Relaxed structures from a DFT study of these cases:
- atomic N on the Ta(110) surface; 1.6 N atoms/nm²
- subsurface interstitial N under the Ta(110) surface; 1.6 N atoms/nm²
- inward diffusion of N at the Ta(110) surface; 1.6 N atoms/nm²
- outward diffusion of N at the Ta(110) surface; 1.6 N atoms/nm²
- the transition state for diffusion of N into the Ta(110) surface; 1.6 N atoms/nm²

They can include metastable forms, forms that only their symmetry keeps from distorting, and reference structures, such as a clean host or a free molecule. Many lattices were held, and may come from another functional. Learned potentials proposed many of the starting structures, and made any amorphous part.

A slab (1 N and 48 Ta atoms), relaxed in rev-vdW-DF2 with the first 16 atoms held:
49
Lattice="8.0841 0 0 -2.6947 7.6218 0 0 0 25.2" pbc="T T F"
Ta 4.042 0 5.5
Ta 6.737 0.953 5.5
Ta 1.347 1.906 5.5
Ta 4.042 2.858 5.5
Ta -1.347 3.811 5.5
Ta 1.347 4.764 5.5
Ta 4.042 5.716 5.5
Ta -1.347 6.669 5.5
Ta 0 0 7.834
Ta 2.695 0.953 7.834
Ta 5.389 1.906 7.834
Ta 0 2.858 7.834
Ta 2.695 3.811 7.834
Ta 5.389 4.764 7.834
Ta 0 5.716 7.834
Ta 2.695 6.669 7.834
Ta 4.042 2.859 10.147
Ta -1.347 6.67 10.145
Ta 4.041 0.002 10.154
Ta 6.741 0.951 10.152
Ta 1.35 1.906 10.154
Ta 6.735 3.812 10.154
Ta 1.344 4.767 10.153
Ta 4.043 5.716 10.154
Ta 2.714 0.98 12.509
Ta 5.386 1.911 12.499
Ta 0.001 2.861 12.498
Ta 2.7 3.81 12.499
Ta 5.373 4.741 12.508
Ta -0.014 5.729 12.504
Ta 2.696 6.671 12.498
Ta -2.679 7.614 12.504
Ta 4.06 0.021 14.828
Ta 6.812 0.905 14.785
Ta 1.36 1.93 14.828
Ta 6.728 3.794 14.827
Ta 1.276 4.819 14.785
Ta 4.028 5.703 14.827
Ta 4.044 2.862 14.868
Ta -1.346 6.673 14.878
Ta 2.775 1.067 17.05
Ta 5.313 4.657 17.049
Ta 5.681 1.704 17.136
Ta 0.001 2.864 17.097
Ta 2.406 4.02 17.136
Ta 2.698 6.673 17.097
Ta -0.071 5.773 17.156
Ta -2.62 7.575 17.156
N 4.044 2.863 17.341

A slab (1 N and 48 Ta atoms), relaxed in rev-vdW-DF2 with the first 16 atoms held:
49
Lattice="8.0841 0 0 -2.6947 7.6218 0 0 0 25.2" pbc="T T F"
Ta 4.042 0 5.5
Ta 6.737 0.953 5.5
Ta 1.347 1.906 5.5
Ta 4.042 2.858 5.5
Ta -1.347 3.811 5.5
Ta 1.347 4.764 5.5
Ta 4.042 5.716 5.5
Ta -1.347 6.669 5.5
Ta 0 0 7.834
Ta 2.695 0.953 7.834
Ta 5.389 1.906 7.834
Ta 0 2.858 7.834
Ta 2.695 3.811 7.834
Ta 5.389 4.764 7.834
Ta 0 5.716 7.834
Ta 2.695 6.669 7.834
Ta 4.043 0.002 10.147
Ta 6.739 0.956 10.149
Ta 4.044 2.862 10.149
Ta 1.354 1.901 10.152
Ta -1.347 3.811 10.156
Ta 1.345 4.763 10.155
Ta 4.036 5.721 10.152
Ta -1.347 6.666 10.155
Ta 2.701 0.951 12.503
Ta 5.395 1.913 12.483
Ta 0.006 2.86 12.494
Ta 2.691 3.814 12.502
Ta 5.389 4.77 12.494
Ta -0.004 5.711 12.518
Ta 2.691 6.674 12.503
Ta -2.69 7.62 12.502
Ta 4.044 0.003 14.809
Ta 6.747 0.954 14.834
Ta 1.348 1.903 14.818
Ta 4.04 2.868 14.834
Ta 4.039 5.716 14.818
Ta 6.732 3.804 14.873
Ta 1.33 4.768 14.851
Ta -1.337 6.654 14.851
Ta 2.727 0.91 17.148
Ta 5.435 1.969 17.06
Ta 0.036 2.728 17.1
Ta 2.66 3.816 17.068
Ta 5.255 4.754 17.1
Ta 2.643 6.686 17.148
Ta -2.678 7.591 17.068
Ta -0.124 5.541 17.193
N 0.908 7 18.112

A slab (1 N and 48 Ta atoms), relaxed in rev-vdW-DF2 with the first 16 atoms held:
49
Lattice="8.0841 0 0 -2.6947 7.6218 0 0 0 25.2" pbc="T T F"
Ta 4.042 0 5.5
Ta 6.737 0.953 5.5
Ta 1.347 1.906 5.5
Ta 4.042 2.858 5.5
Ta -1.347 3.811 5.5
Ta 1.347 4.764 5.5
Ta 4.042 5.716 5.5
Ta -1.347 6.669 5.5
Ta 0 0 7.834
Ta 2.695 0.953 7.834
Ta 5.389 1.906 7.834
Ta 0 2.858 7.834
Ta 2.695 3.811 7.834
Ta 5.389 4.764 7.834
Ta 0 5.716 7.834
Ta 2.695 6.669 7.834
Ta 4.028 0.01 10.146
Ta 6.737 0.953 10.147
Ta 1.362 1.896 10.146
Ta 1.348 4.764 10.147
Ta 4.057 2.879 10.157
Ta -1.348 3.812 10.151
Ta 4.043 5.716 10.151
Ta -1.362 6.649 10.157
Ta 2.696 0.953 12.509
Ta 5.401 1.911 12.49
Ta 0.049 2.824 12.452
Ta 2.696 3.824 12.49
Ta 0 5.704 12.49
Ta 2.647 6.704 12.451
Ta 5.379 7.617 12.49
Ta 5.39 4.764 12.606
Ta 3.995 0.034 14.849
Ta 1.396 1.872 14.849
N 5.39 4.764 14.815
Ta 6.737 0.953 14.856
Ta 4.098 2.937 14.853
Ta -1.047 3.6 14.858
Ta 1.348 4.764 14.856
Ta 3.743 5.928 14.858
Ta -1.402 6.591 14.853
Ta 5.39 4.764 17.005
Ta 2.695 0.953 17.109
Ta 5.401 1.928 17.129
Ta 2.713 3.83 17.129
Ta -0.017 5.699 17.129
Ta 5.379 7.6 17.129
Ta 0.083 2.8 17.207
Ta 2.613 6.728 17.207

A slab (1 N and 48 Ta atoms), relaxed in rev-vdW-DF2 with the first 16 atoms held:
49
Lattice="8.0841 0 0 -2.6947 7.6218 0 0 0 25.2" pbc="T T F"
Ta 4.042 0 5.5
Ta 6.737 0.953 5.5
Ta 1.347 1.906 5.5
Ta 4.042 2.858 5.5
Ta -1.347 3.811 5.5
Ta 1.347 4.764 5.5
Ta 4.042 5.716 5.5
Ta -1.347 6.669 5.5
Ta 0 0 7.834
Ta 2.695 0.953 7.834
Ta 5.389 1.906 7.834
Ta 0 2.858 7.834
Ta 2.695 3.811 7.834
Ta 5.389 4.764 7.834
Ta 0 5.716 7.834
Ta 2.695 6.669 7.834
Ta 6.685 0.988 10.109
Ta 1.338 1.902 10.147
Ta -1.34 3.813 10.147
Ta 1.397 4.727 10.109
Ta 4.041 5.724 10.147
Ta 1.347 7.612 10.147
Ta 4.041 2.857 10.16
Ta -1.348 6.668 10.25
Ta 7.788 0.206 12.519
Ta 2.623 0.853 12.519
Ta 5.335 1.94 12.526
Ta -0.002 2.856 12.523
Ta 2.745 3.772 12.526
Ta 5.457 4.86 12.519
Ta 0.292 5.507 12.52
N -1.349 6.667 12.491
Ta 2.693 6.667 12.523
Ta -1.349 6.667 14.776
Ta 6.685 0.985 14.924
Ta 1.335 1.896 14.877
Ta 4.04 2.856 14.865
Ta -1.339 3.816 14.877
Ta 1.395 4.727 14.924
Ta 4.044 5.726 14.877
Ta 1.342 7.608 14.877
Ta 2.67 0.919 17.105
Ta 5.359 1.923 17.129
Ta -0.002 2.856 17.126
Ta 2.72 3.789 17.129
Ta 5.409 4.792 17.106
Ta -0.008 5.718 17.117
Ta 2.692 6.666 17.126
Ta -2.691 7.615 17.117

A slab (1 N and 48 Ta atoms), relaxed in rev-vdW-DF2 with the first 16 atoms held:
49
Lattice="8.0841 0 0 -2.6947 7.6218 0 0 0 25.2" pbc="T T F"
Ta 4.042 0 5.5
Ta 6.737 0.953 5.5
Ta 1.347 1.906 5.5
Ta 4.042 2.858 5.5
Ta -1.347 3.811 5.5
Ta 1.347 4.764 5.5
Ta 4.042 5.716 5.5
Ta -1.347 6.669 5.5
Ta 0 0 7.834
Ta 2.695 0.953 7.834
Ta 5.389 1.906 7.834
Ta 0 2.858 7.834
Ta 2.695 3.811 7.834
Ta 5.389 4.764 7.834
Ta 0 5.716 7.834
Ta 2.695 6.669 7.834
Ta 6.741 0.948 10.145
Ta 4.037 2.86 10.146
Ta 6.735 3.808 10.134
Ta 4.046 0.006 10.173
Ta 1.354 1.899 10.151
Ta 1.344 4.767 10.162
Ta 4.034 5.72 10.151
Ta -1.343 6.667 10.163
Ta 0.028 2.843 12.449
Ta 5.365 4.787 12.45
Ta 2.695 0.943 12.536
Ta 5.383 1.898 12.493
Ta 2.69 3.818 12.507
Ta 0.001 5.717 12.516
Ta 2.686 6.668 12.536
Ta -2.688 7.619 12.506
Ta 6.648 3.684 14.619
Ta 1.346 1.94 14.827
Ta 4.075 5.728 14.828
Ta 4.076 0.048 14.895
Ta 6.775 0.923 14.853
Ta 4 2.887 14.854
Ta 1.306 4.825 14.932
Ta -1.277 6.652 14.928
N -0.6 4.871 16.091
Ta -0.016 2.969 17.037
Ta 5.506 4.789 17.035
Ta 0.084 0.067 17.144
Ta 2.683 1.102 17.125
Ta 5.402 1.934 17.123
Ta 2.731 3.916 17.146
Ta 2.842 6.713 17.127
Ta 0.217 6.01 17.519

A slab (1 N and 48 Ta atoms), relaxed in rev-vdW-DF2 with the first 16 atoms held:
49
Lattice="8.0841 0 0 -2.6947 7.6218 0 0 0 25.2" pbc="T T F"
Ta 4.042 0 5.5
Ta 6.737 0.953 5.5
Ta 1.347 1.906 5.5
Ta 4.042 2.858 5.5
Ta -1.347 3.811 5.5
Ta 1.347 4.764 5.5
Ta 4.042 5.716 5.5
Ta -1.347 6.669 5.5
Ta 0 0 7.834
Ta 2.695 0.953 7.834
Ta 5.389 1.906 7.834
Ta 0 2.858 7.834
Ta 2.695 3.811 7.834
Ta 5.389 4.764 7.834
Ta 0 5.716 7.834
Ta 2.695 6.669 7.834
Ta 1.319 1.927 10.109
Ta 4.052 2.872 10.148
Ta 1.377 7.603 10.109
Ta 6.747 0.942 10.162
Ta -1.348 3.817 10.179
Ta 1.333 4.769 10.162
Ta 4.048 5.718 10.179
Ta -1.346 6.671 10.154
Ta 2.813 1.12 12.285
Ta 5.442 1.874 12.516
Ta -0.015 2.834 12.521
Ta 2.647 3.851 12.516
Ta 2.676 6.647 12.521
Ta 5.354 4.714 12.559
Ta -0.067 5.754 12.577
Ta -2.637 7.572 12.577
N -0.725 7.551 13.697
Ta 1.315 1.736 14.843
Ta 1.197 7.535 14.842
Ta 6.671 0.838 14.895
Ta 3.979 2.77 14.862
Ta 6.683 3.647 14.903
Ta 1.26 4.664 14.895
Ta 3.904 5.612 14.903
Ta -1.544 6.392 15.15
Ta 5.29 1.762 17.117
Ta 2.592 3.67 17.116
Ta 2.593 0.81 17.169
Ta -0.071 2.714 17.15
Ta 5.285 4.616 17.16
Ta -0.02 5.557 17.232
Ta 2.581 6.554 17.15
Ta 5.246 7.55 17.232
